Relaxed structures: Fm-3m Pt(100) on Pnma Ru4Si3(001)

8 cells of Pt(100) on 3 of Ru4Si3(001), with [001] along [010]; the film is strained by +1.8% and −1.4% in the plane and −0.1% along its normal. The learned potential PET-MAD placed the film on the substrate, for up to three pairs of terminations. DFT then relaxed up to 6 Å on each side of the interface, with the rest of the substrate held and the rest of the film rigid, and the same atoms of each slab alone.

The interface (Pt48Ru48Si36), relaxed in r2SCAN+rVV10:
132
Lattice="4.0071 0 0 0 15.5168 0 0 0 40.96" pbc="T T F"
Ru 1 1.693 6.805
Si 1.004 4.391 6.778
Ru 1 6.865 6.805
Si 1.004 9.563 6.778
Ru 1 12.037 6.805
Si 1.004 14.735 6.778
Si 3.003 0.82 7.763
Si 3.003 5.992 7.763
Si 3.003 11.164 7.763
Ru 3.006 3.535 7.851
Ru 3.006 8.707 7.851
Ru 3.006 13.879 7.851
Si 1.002 2.562 9.011
Si 1.002 7.734 9.011
Si 1.002 12.906 9.011
Ru 1.001 5.17 9.127
Ru 1.001 10.343 9.127
Ru 1.001 15.515 9.127
Ru 3.006 1.77 10.067
Ru 3.006 6.943 10.067
Ru 3.006 12.115 10.067
Si 3.007 4.485 10.373
Si 3.007 9.657 10.373
Si 3.007 14.829 10.373
Ru 1.003 3.389 11.27
Ru 1.003 8.561 11.27
Ru 1.003 13.733 11.27
Ru 1.002 0.796 11.737
Ru 1.002 5.968 11.737
Ru 1.002 11.141 11.737
Si 3.005 1.945 12.528
Si 3.005 7.117 12.528
Si 3.005 12.289 12.528
Ru 3.005 4.352 12.966
Ru 3.005 9.524 12.966
Ru 3.005 14.696 12.966
Ru 1.002 2.539 13.947
Ru 1.002 7.711 13.947
Ru 1.002 12.883 13.947
Si 1.002 5.148 14.004
Si 1.002 10.32 14.004
Si 1.002 15.492 14.004
Si 3.005 3.367 15.197
Si 3.005 8.54 15.197
Si 3.005 13.712 15.197
Ru 3.005 0.896 15.266
Ru 3.005 6.068 15.266
Ru 3.005 11.24 15.266
Ru 1.002 4.276 16.282
Ru 1.002 9.448 16.282
Ru 1.002 14.621 16.282
Si 1.002 1.805 16.351
Si 1.002 6.977 16.351
Si 1.002 12.149 16.351
Si 3.006 0.044 17.511
Si 3.006 5.183 17.527
Si 3.006 10.354 17.534
Ru 3.006 2.615 17.597
Ru 3.006 7.81 17.581
Ru 3.006 12.961 17.566
Ru 1.003 0.817 18.603
Ru 1.003 5.98 18.581
Ru 1.003 11.153 18.582
Si 1.003 13.564 18.969
Si 1.004 3.178 19.131
Si 1.003 8.375 19.093
Ru 3.006 14.732 19.741
Ru 3.007 4.385 19.797
Ru 3.007 9.58 19.823
Ru 3.007 7.002 20.22
Ru 3.007 12.141 20.227
Ru 3.008 1.81 20.383
Si 1.004 0.682 21.075
Si 1.004 5.838 21.091
Si 1.004 11.038 21.156
Ru 1.002 13.821 21.419
Ru 1.003 8.641 21.507
Ru 1.005 3.462 21.567
Ru 3.008 5.293 22.309
Ru 3.008 15.429 22.334
Si 3.004 13.021 22.364
Si 3.007 7.776 22.465
Ru 3.009 10.423 22.476
Si 3.009 2.751 22.724
Pt 1.006 6.795 23.699
Pt 1.008 14.503 24.121
Pt 1.009 2.919 24.297
Pt 1.01 10.582 24.401
Pt 3.014 1.073 24.493
Pt 3.015 12.462 24.516
Pt 3.014 8.687 24.571
Pt 3.014 4.765 24.688
Pt 3.015 14.495 26.333
Pt 1.011 0.883 26.388
Pt 3.015 6.74 26.431
Pt 1.011 8.628 26.423
Pt 1.012 12.582 26.417
Pt 3.015 2.83 26.538
Pt 1.012 4.825 26.472
Pt 3.015 10.608 26.489
Pt 3.016 0.862 28.383
Pt 1.012 2.823 28.421
Pt 3.016 4.804 28.41
Pt 1.012 6.742 28.414
Pt 3.016 8.663 28.393
Pt 1.012 10.622 28.406
Pt 3.016 12.576 28.392
Pt 1.013 14.483 28.371
Pt 1.013 0.908 30.345
Pt 3.016 2.848 30.345
Pt 1.013 4.788 30.345
Pt 3.016 6.727 30.345
Pt 1.013 8.667 30.345
Pt 3.016 10.606 30.345
Pt 1.013 12.546 30.345
Pt 3.016 14.486 30.345
Pt 3.015 0.909 32.302
Pt 1.012 2.848 32.302
Pt 3.015 4.788 32.302
Pt 1.012 6.727 32.302
Pt 3.015 8.667 32.302
Pt 1.012 10.607 32.302
Pt 3.015 12.546 32.302
Pt 1.012 14.486 32.302
Pt 1.011 0.91 34.211
Pt 3.014 2.849 34.211
Pt 1.011 4.789 34.211
Pt 3.014 6.728 34.211
Pt 1.011 8.668 34.211
Pt 3.014 10.608 34.211
Pt 1.011 12.547 34.211
Pt 3.014 14.487 34.211

The strained slab of Fm-3m Pt(100) alone (Pt48), relaxed in r2SCAN+rVV10:
48
Lattice="4.0071 0 0 0 15.5168 0 0 0 23.04" pbc="T T F"
Pt 3.027 0.944 6.699
Pt 1.024 2.883 6.699
Pt 3.027 4.823 6.7
Pt 1.024 6.763 6.699
Pt 3.027 8.702 6.699
Pt 1.024 10.642 6.7
Pt 3.027 12.581 6.699
Pt 1.024 14.521 6.699
Pt 1.024 0.943 8.606
Pt 3.027 2.883 8.606
Pt 1.024 4.823 8.606
Pt 3.027 6.763 8.605
Pt 1.024 8.702 8.606
Pt 3.027 10.642 8.606
Pt 1.024 12.581 8.606
Pt 3.027 14.521 8.605
Pt 3.027 0.943 10.543
Pt 1.024 2.883 10.543
Pt 3.027 4.823 10.543
Pt 1.024 6.762 10.543
Pt 3.027 8.702 10.543
Pt 1.024 10.642 10.543
Pt 3.027 12.581 10.543
Pt 1.024 14.521 10.543
Pt 1.024 0.944 12.496
Pt 3.027 2.883 12.496
Pt 1.024 4.823 12.496
Pt 3.027 6.762 12.496
Pt 1.024 8.702 12.496
Pt 3.027 10.642 12.496
Pt 1.024 12.581 12.496
Pt 3.027 14.521 12.496
Pt 3.027 0.944 14.453
Pt 1.023 2.884 14.453
Pt 3.027 4.823 14.453
Pt 1.023 6.763 14.453
Pt 3.027 8.702 14.453
Pt 1.023 10.642 14.453
Pt 3.027 12.581 14.453
Pt 1.023 14.521 14.453
Pt 1.022 0.945 16.361
Pt 3.026 2.884 16.361
Pt 1.022 4.824 16.361
Pt 3.026 6.764 16.361
Pt 1.022 8.703 16.361
Pt 3.026 10.643 16.361
Pt 1.022 12.582 16.361
Pt 3.026 14.522 16.361

The interface (Pt48Ru48Si36), relaxed in r2SCAN+rVV10:
132
Lattice="4.0071 0 0 0 15.5168 0 0 0 40.96" pbc="T T F"
Si 1.004 2.55 6.738
Si 1.004 7.722 6.738
Si 1.004 12.894 6.738
Ru 1.006 5.031 6.837
Ru 1.006 10.203 6.837
Ru 1.006 15.375 6.837
Ru 3.008 1.786 7.657
Ru 3.008 6.959 7.657
Ru 3.008 12.131 7.657
Si 3.011 4.556 8.111
Si 3.011 9.728 8.111
Si 3.011 14.901 8.111
Ru 1.004 3.359 8.986
Ru 1.004 8.531 8.986
Ru 1.004 13.703 8.986
Ru 1.003 0.775 9.405
Ru 1.003 5.948 9.405
Ru 1.003 11.12 9.405
Si 3.009 1.975 10.112
Si 3.009 7.147 10.112
Si 3.009 12.319 10.112
Ru 3.006 4.358 10.615
Ru 3.006 9.53 10.615
Ru 3.006 14.703 10.615
Ru 1.002 2.539 11.605
Ru 1.002 7.711 11.605
Ru 1.002 12.883 11.605
Si 1.002 5.148 11.661
Si 1.002 10.32 11.661
Si 1.002 15.492 11.661
Ru 3.005 0.896 12.923
Si 3.005 3.367 12.854
Ru 3.005 6.068 12.923
Si 3.005 8.54 12.854
Ru 3.005 11.24 12.923
Si 3.005 13.712 12.854
Ru 1.002 4.276 13.939
Ru 1.002 9.448 13.939
Ru 1.002 14.621 13.939
Si 1.002 1.805 14.008
Si 1.002 6.977 14.008
Si 1.002 12.149 14.008
Si 3.005 0.025 15.202
Si 3.005 5.197 15.202
Si 3.005 10.369 15.202
Ru 3.005 2.633 15.258
Ru 3.005 7.806 15.258
Ru 3.005 12.978 15.258
Ru 1.002 0.82 16.239
Ru 1.002 5.992 16.239
Ru 1.002 11.165 16.239
Si 1.002 3.227 16.677
Si 1.002 8.4 16.677
Si 1.002 13.572 16.677
Ru 3.005 4.376 17.468
Ru 3.005 9.548 17.468
Ru 3.005 14.721 17.468
Ru 3 1.765 17.94
Ru 3.001 6.974 17.919
Ru 3.002 12.129 17.903
Si 0.996 5.907 18.83
Si 0.996 11.045 18.818
Si 0.995 0.742 18.895
Ru 0.995 3.401 19.14
Ru 0.997 8.609 19.137
Ru 0.998 13.806 19.111
Ru 2.997 5.235 20.099
Ru 2.998 10.368 20.112
Si 3.002 12.975 20.08
Ru 2.997 0.029 20.226
Si 2.995 2.578 20.177
Si 2.999 7.823 20.19
Si 0.994 4.374 21.358
Ru 0.991 6.908 21.366
Ru 0.995 12.052 21.359
Si 0.989 14.712 21.44
Ru 0.989 1.701 21.49
Si 0.987 9.538 21.47
Si 3.004 11.241 22.347
Ru 2.998 3.573 22.361
Ru 2.99 13.665 22.378
Si 2.995 6.058 22.452
Ru 2.988 8.688 22.507
Si 2.979 1.044 22.756
Pt 0.985 5.163 23.707
Pt 0.969 12.829 24.143
Pt 0.949 1.241 24.286
Pt 0.965 8.911 24.439
Pt 2.959 10.811 24.537
Pt 2.947 14.922 24.531
Pt 2.97 6.99 24.58
Pt 2.943 3.045 24.762
Pt 0.953 6.938 26.441
Pt 0.949 10.905 26.446
Pt 2.95 12.812 26.359
Pt 0.942 14.703 26.426
Pt 0.939 3.127 26.518
Pt 2.948 5.059 26.46
Pt 2.955 8.926 26.496
Pt 2.942 1.118 26.594
Pt 2.941 3.114 28.441
Pt 0.94 5.056 28.446
Pt 2.945 6.981 28.418
Pt 0.943 8.929 28.426
Pt 2.945 10.88 28.417
Pt 0.94 12.788 28.41
Pt 2.942 14.677 28.419
Pt 0.938 1.132 28.465
Pt 2.942 1.156 30.377
Pt 0.939 3.096 30.377
Pt 2.942 5.035 30.377
Pt 0.939 6.975 30.377
Pt 2.942 8.914 30.377
Pt 0.939 10.854 30.377
Pt 2.942 12.794 30.377
Pt 0.939 14.733 30.377
Pt 0.938 1.156 32.334
Pt 2.942 3.096 32.334
Pt 0.938 5.035 32.334
Pt 2.942 6.975 32.334
Pt 0.938 8.915 32.334
Pt 2.942 10.854 32.334
Pt 0.938 12.794 32.334
Pt 2.942 14.733 32.334
Pt 2.941 1.157 34.242
Pt 0.937 3.097 34.242
Pt 2.941 5.037 34.242
Pt 0.937 6.976 34.242
Pt 2.941 8.916 34.242
Pt 0.937 10.855 34.242
Pt 2.941 12.795 34.242
Pt 0.937 14.734 34.242

The interface (Pt48Ru48Si36), relaxed in r2SCAN+rVV10:
132
Lattice="4.0071 0 0 0 15.5168 0 0 0 40.32" pbc="T T F"
Ru 3.009 2.197 6.526
Ru 3.009 7.369 6.526
Ru 3.009 12.541 6.526
Si 3.006 4.885 6.611
Si 3.006 10.058 6.611
Si 3.006 15.23 6.611
Ru 1.008 3.312 7.313
Ru 1.008 8.485 7.313
Ru 1.008 13.657 7.313
Ru 1.002 0.66 7.749
Ru 1.002 5.832 7.749
Ru 1.002 11.005 7.749
Si 3.007 1.732 8.803
Si 3.007 6.904 8.803
Si 3.007 12.076 8.803
Ru 3.007 4.321 9.034
Ru 3.007 9.493 9.034
Ru 3.007 14.665 9.034
Ru 1.002 2.518 9.951
Ru 1.002 7.69 9.951
Ru 1.002 12.862 9.951
Si 1.003 5.127 10.053
Si 1.003 10.299 10.053
Si 1.003 15.472 10.053
Si 3.005 3.367 11.237
Si 3.005 8.54 11.237
Si 3.005 13.712 11.237
Ru 3.005 0.896 11.306
Ru 3.005 6.068 11.306
Ru 3.005 11.24 11.306
Ru 1.002 4.276 12.322
Ru 1.002 9.448 12.322
Ru 1.002 14.621 12.322
Si 1.002 1.805 12.391
Si 1.002 6.977 12.391
Si 1.002 12.149 12.391
Si 3.005 0.025 13.584
Ru 3.005 2.633 13.64
Si 3.005 5.197 13.584
Ru 3.005 7.806 13.64
Si 3.005 10.369 13.584
Ru 3.005 12.978 13.64
Ru 1.002 0.82 14.622
Ru 1.002 5.992 14.622
Ru 1.002 11.165 14.622
Si 1.002 3.227 15.06
Si 1.002 8.4 15.06
Si 1.002 13.572 15.06
Ru 3.005 4.376 15.851
Ru 3.005 9.548 15.851
Ru 3.005 14.721 15.851
Ru 3.005 1.79 16.332
Ru 3.005 6.962 16.332
Ru 3.005 12.134 16.332
Si 1.004 0.642 17.144
Si 1.003 11.048 17.111
Si 1.004 5.866 17.156
Ru 1.005 3.462 17.471
Ru 1.005 8.641 17.507
Ru 1.005 13.718 17.569
Ru 3.012 0.017 18.546
Ru 3.011 5.201 18.549
Si 3.01 2.669 18.574
Si 3.011 7.8 18.57
Ru 3.011 10.435 18.576
Si 3.01 12.956 18.672
Ru 1.009 1.801 19.706
Si 1.01 4.406 19.748
Ru 1.009 6.877 19.696
Si 1.007 9.597 19.678
Si 1.012 14.704 19.743
Ru 1.012 12.092 19.984
Si 3.014 0.869 20.876
Ru 3.016 3.502 20.877
Ru 3.014 8.594 20.854
Si 3.018 6.042 21.011
Si 3.018 11.148 21.027
Ru 3.017 13.864 20.974
Ru 1.01 0.132 21.929
Si 1.004 7.729 21.895
Si 1.013 2.625 22.026
Ru 1.016 10.114 22.016
Ru 1.017 5.23 22.078
Si 1.026 13.137 22.297
Pt 3.02 1.755 23.214
Pt 3.033 9.463 23.802
Pt 3.047 13.386 23.792
Pt 3.035 5.517 24
Pt 1.039 7.437 24.105
Pt 1.047 11.535 24.078
Pt 1.031 3.565 24.157
Pt 1.051 15.201 24.346
Pt 1.047 9.431 25.943
Pt 3.045 3.549 26.012
Pt 1.043 5.538 26.049
Pt 3.048 7.512 26.023
Pt 3.054 11.338 25.991
Pt 1.048 1.665 26.059
Pt 1.054 13.247 26.145
Pt 3.056 15.246 26.092
Pt 3.056 1.667 28.024
Pt 1.051 3.601 27.985
Pt 3.054 5.543 27.992
Pt 1.052 7.489 27.99
Pt 3.056 9.406 27.979
Pt 1.054 11.296 27.989
Pt 3.058 13.258 28.03
Pt 1.054 15.233 28.017
Pt 1.054 1.648 29.947
Pt 3.058 3.588 29.947
Pt 1.054 5.527 29.947
Pt 3.058 7.467 29.947
Pt 1.054 9.407 29.947
Pt 3.058 11.346 29.947
Pt 1.054 13.286 29.947
Pt 3.058 15.225 29.947
Pt 3.057 1.649 31.904
Pt 1.053 3.588 31.904
Pt 3.057 5.528 31.904
Pt 1.053 7.467 31.904
Pt 3.057 9.407 31.904
Pt 1.053 11.347 31.904
Pt 3.057 13.286 31.904
Pt 1.053 15.226 31.904
Pt 1.052 1.65 33.812
Pt 3.056 3.589 33.812
Pt 1.052 5.529 33.812
Pt 3.056 7.468 33.812
Pt 1.052 9.408 33.812
Pt 3.056 11.348 33.812
Pt 1.052 13.287 33.812
Pt 3.056 15.227 33.812
